Relaxed crystal structures

CoF3 (Ccce), relaxed in r2SCAN+U:
{"group": "Ccce", "origin": 2, "cell": {"a": 10.491, "b": 10.365, "c": 7.403}, "sites": [["Co", "8d", 0, 0, 0], ["Co", "8c", 0.25, 0.75, 0], ["F", "8f", 0, 0.9538, 0.25], ["F", "8e", 0.7018, 0.25, 0.25], ["F", "16i", 0.1527, 0.8959, 0.9613], ["F", "16i", 0.102, 0.141, 0.056]]}
